Relaxed structures: F-43m SiC(110) on P42/nmc HfO2(100)

4 cells of SiC(110) on 3 of HfO2(100), with [1-10] along [011]; the film is strained by +2.6% and +0.3% in the plane and −0.2% along its normal. The learned potential PET-MAD placed the film on the substrate, for up to three pairs of terminations. DFT then relaxed up to 6 Å on each side of the interface, with the rest of the substrate held and the rest of the film rigid, and the same atoms of each slab alone.

The interface (48 C, 33 Hf, 66 O and 48 Si atoms), relaxed in r2SCAN+rVV10:
195
Lattice="3.5642 5.1523 0 -7.1284 5.1523 0 0 0 50.4" pbc="T T F"
O -5.347 6.063 6.785
O -1.782 6.063 6.785
O 1.782 6.063 6.785
O -1.783 3.343 6.851
O 1.781 3.343 6.851
O -1.783 8.495 6.851
Hf -0.001 2.046 7.125
Hf -3.565 7.199 7.125
Hf -0.001 7.199 7.125
Hf -5.346 4.676 8.39
Hf -1.782 4.676 8.39
Hf 1.782 4.676 8.39
O 0.001 0.693 8.637
O -3.563 5.846 8.637
O 0.001 5.846 8.637
O -3.565 3.313 8.684
O -0.001 3.313 8.684
O -3.565 8.465 8.684
O -5.348 4.135 10.45
O -1.784 4.135 10.45
O 1.78 4.135 10.45
O -1.782 1.568 10.606
Hf 0.002 2.522 10.617
O -5.346 6.72 10.606
O -1.782 6.72 10.606
Hf -3.562 7.675 10.617
Hf 0.002 7.675 10.617
O 0 1.038 12.29
O -3.564 3.615 12.29
O 0 3.614 12.29
Hf -5.346 5.152 12.29
Hf -1.782 5.152 12.29
Hf 1.782 5.152 12.29
O -3.564 6.191 12.29
O 0 6.191 12.29
O -3.564 8.767 12.29
O -1.782 1.538 14.072
Hf -3.564 2.576 14.072
Hf 0 2.576 14.072
O -5.346 4.114 14.072
O -1.782 4.114 14.072
O 1.782 4.114 14.072
O -5.346 6.69 14.072
O -1.782 6.69 14.072
Hf -3.564 7.728 14.072
O 0 1.038 15.854
O -3.564 3.615 15.854
O 0 3.614 15.854
Hf -5.346 5.152 15.854
Hf -1.782 5.152 15.854
Hf 1.782 5.152 15.854
O -3.564 6.191 15.854
O 0 6.191 15.854
O -3.564 8.767 15.854
O -1.782 1.538 17.636
Hf -3.564 2.576 17.636
Hf 0 2.576 17.636
O -5.346 4.114 17.636
O -1.782 4.114 17.636
O 1.782 4.114 17.636
O -5.346 6.69 17.636
O -1.782 6.69 17.636
Hf -3.564 7.728 17.636
O 0 1.038 19.418
O -3.564 3.615 19.418
O 0 3.614 19.418
Hf -5.346 5.152 19.418
Hf -1.782 5.152 19.418
Hf 1.782 5.152 19.418
O -3.564 6.191 19.418
O 0 6.191 19.418
O -3.564 8.767 19.418
O -5.273 6.764 21.049
O -1.817 1.575 21.195
Hf 0.023 2.584 21.234
O 1.687 4.137 21.182
O -1.522 4.181 21.19
Hf -0.106 7.667 21.217
Hf -3.654 7.833 21.239
O -5.336 4.091 21.291
O -1.953 6.652 21.353
O 0.142 0.897 22.542
O -3.187 3.553 22.887
Hf -1.855 5.103 22.933
Hf 1.866 5.273 22.894
O -0.079 6.159 22.864
O -3.944 8.759 23.131
Hf -5.423 4.957 23.173
O -0.001 3.706 23.3
O -3.693 6.083 23.351
O -1.741 8.332 24.049
O -1.597 1.696 24.204
Hf 0.044 7.374 24.638
Hf -3.358 7.505 24.885
Hf -0.011 2.687 25.023
O -6.322 5.945 25.058
O -1.58 6.114 25.235
O 1.931 3.401 25.445
O -3.175 3.93 25.518
Si -5.995 5.568 26.717
C -0.835 3.817 26.797
Si -0.879 5.689 26.808
C -4.377 6.473 26.847
C 0.749 6.561 26.751
C -2.745 8.882 26.786
Si -2.612 3.281 26.944
Si -4.495 8.314 27.043
C 0.013 1.246 28.159
Si 1.744 5.835 28.21
Si 0.003 3.173 28.324
Si -3.555 5.789 28.333
C -1.782 6.38 28.304
Si -1.795 8.297 28.283
C -3.598 3.886 28.37
C 1.713 3.923 28.383
Si -6.242 5.76 29.798
Si -0.878 5.758 29.841
C 0.897 6.438 29.826
C -2.677 8.989 29.838
Si -2.692 3.2 29.877
C -0.904 3.829 29.854
C -4.474 6.445 29.857
Si -4.464 8.369 29.885
C -0.006 1.271 31.353
Si -0.007 3.193 31.383
C -3.578 3.859 31.395
C 1.768 3.862 31.396
Si -3.577 5.781 31.382
Si 1.776 5.782 31.369
C -1.787 6.425 31.37
Si -1.788 8.353 31.38
Si -2.677 3.204 32.915
C -0.897 3.857 32.915
Si -6.241 5.78 32.915
Si -0.895 5.78 32.915
C -4.461 6.433 32.915
C 0.885 6.433 32.915
Si -4.459 8.356 32.915
C -2.679 9.009 32.915
C -0.006 1.281 34.45
Si -0.004 3.204 34.45
C -3.57 3.857 34.45
C 1.776 3.857 34.45
Si -3.568 5.78 34.45
Si 1.779 5.78 34.45
C -1.788 6.433 34.45
Si -1.786 8.356 34.45
Si -2.677 3.204 35.984
C -0.897 3.857 35.984
Si -6.241 5.78 35.984
Si -0.895 5.78 35.984
C -4.461 6.433 35.984
C 0.885 6.433 35.984
Si -4.459 8.356 35.984
C -2.679 9.009 35.984
C -0.006 1.281 37.519
Si -0.004 3.204 37.519
C -3.57 3.857 37.519
C 1.776 3.857 37.519
Si -3.568 5.78 37.519
Si 1.779 5.78 37.519
C -1.788 6.433 37.519
Si -1.786 8.356 37.519
Si -2.68 3.204 39.052
C -0.901 3.859 39.05
Si -6.245 5.78 39.052
Si -0.898 5.78 39.052
C -4.465 6.435 39.05
C 0.881 6.435 39.05
Si -4.462 8.357 39.052
C -2.683 9.011 39.05
C -0.003 1.279 40.589
Si -0.001 3.201 40.564
C -3.567 3.855 40.589
C 1.779 3.855 40.589
Si -3.566 5.778 40.564
Si 1.781 5.778 40.564
C -1.785 6.431 40.589
Si -1.784 8.354 40.564
C -0.921 3.876 42.137
C -4.485 6.452 42.137
C 0.862 6.452 42.137
C -2.703 9.029 42.137
Si -2.677 3.205 42.165
Si -6.241 5.781 42.165
Si -0.895 5.781 42.165
Si -4.459 8.357 42.165
Si 0.179 3.069 43.388
Si -3.386 5.646 43.388
Si 1.961 5.646 43.388
Si -1.603 8.222 43.388
C -0.051 1.32 43.609
C -3.615 3.896 43.609
C 1.732 3.896 43.609
C -1.833 6.472 43.609

The strained slab of F-43m SiC(110) alone (48 C and 48 Si atoms), relaxed in r2SCAN+rVV10:
96
Lattice="3.5642 5.1523 0 -7.1284 5.1523 0 0 0 30.24" pbc="T T F"
C -0.914 3.911 6.712
C -4.479 6.487 6.712
C 0.867 6.487 6.712
C -2.697 9.063 6.711
Si -2.486 3.099 6.924
Si -6.05 5.675 6.924
Si -0.704 5.675 6.924
Si -4.269 8.251 6.924
C -0.008 1.317 8.192
Si 0.016 3.223 8.157
C -3.573 3.893 8.192
C 1.774 3.894 8.192
Si -3.548 5.799 8.157
Si 1.799 5.8 8.157
C -1.791 6.47 8.192
Si -1.766 8.376 8.157
C -0.867 3.866 9.746
C -4.432 6.442 9.746
C 0.915 6.443 9.745
C -2.649 9.019 9.746
Si -2.649 3.214 9.758
Si -6.213 5.79 9.759
Si -0.866 5.79 9.758
Si -4.431 8.366 9.759
C 0.013 1.298 11.281
Si 0.015 3.221 11.277
C -3.551 3.875 11.281
C 1.795 3.874 11.281
Si -3.549 5.797 11.277
Si 1.797 5.797 11.277
C -1.768 6.451 11.281
Si -1.767 8.374 11.277
Si -2.654 3.219 12.816
C -0.874 3.873 12.816
Si -6.218 5.795 12.816
Si -0.872 5.795 12.816
C -4.438 6.449 12.816
C 0.908 6.449 12.816
Si -4.436 8.372 12.816
C -2.656 9.025 12.816
C 0.017 1.296 14.351
Si 0.019 3.219 14.351
C -3.547 3.873 14.351
C 1.799 3.873 14.351
Si -3.545 5.795 14.351
Si 1.801 5.795 14.351
C -1.765 6.449 14.351
Si -1.763 8.372 14.351
Si -2.654 3.219 15.886
C -0.874 3.873 15.886
Si -6.218 5.795 15.886
Si -0.872 5.795 15.886
C -4.438 6.449 15.886
C 0.908 6.449 15.886
Si -4.436 8.372 15.886
C -2.656 9.025 15.886
C 0.017 1.296 17.42
Si 0.019 3.219 17.421
C -3.547 3.873 17.42
C 1.799 3.873 17.42
Si -3.545 5.795 17.421
Si 1.801 5.795 17.421
C -1.765 6.449 17.42
Si -1.763 8.372 17.421
Si -2.658 3.22 18.954
C -0.878 3.874 18.952
Si -6.222 5.796 18.954
Si -0.876 5.796 18.954
C -4.443 6.45 18.952
C 0.904 6.45 18.952
Si -4.44 8.372 18.954
C -2.66 9.026 18.952
C 0.02 1.294 20.49
Si 0.021 3.217 20.465
C -3.544 3.87 20.49
C 1.802 3.87 20.49
Si -3.543 5.793 20.465
Si 1.803 5.793 20.465
C -1.762 6.446 20.49
Si -1.761 8.369 20.465
C -0.898 3.892 22.038
C -4.462 6.468 22.038
C 0.884 6.468 22.038
C -2.68 9.044 22.038
Si -2.655 3.22 22.067
Si -6.219 5.797 22.067
Si -0.872 5.797 22.067
Si -4.437 8.373 22.067
Si 0.201 3.085 23.289
Si -3.363 5.661 23.289
Si 1.983 5.661 23.289
Si -1.581 8.237 23.289
C -0.028 1.335 23.51
C -3.592 3.912 23.51
C 1.754 3.912 23.51
C -1.81 6.488 23.51
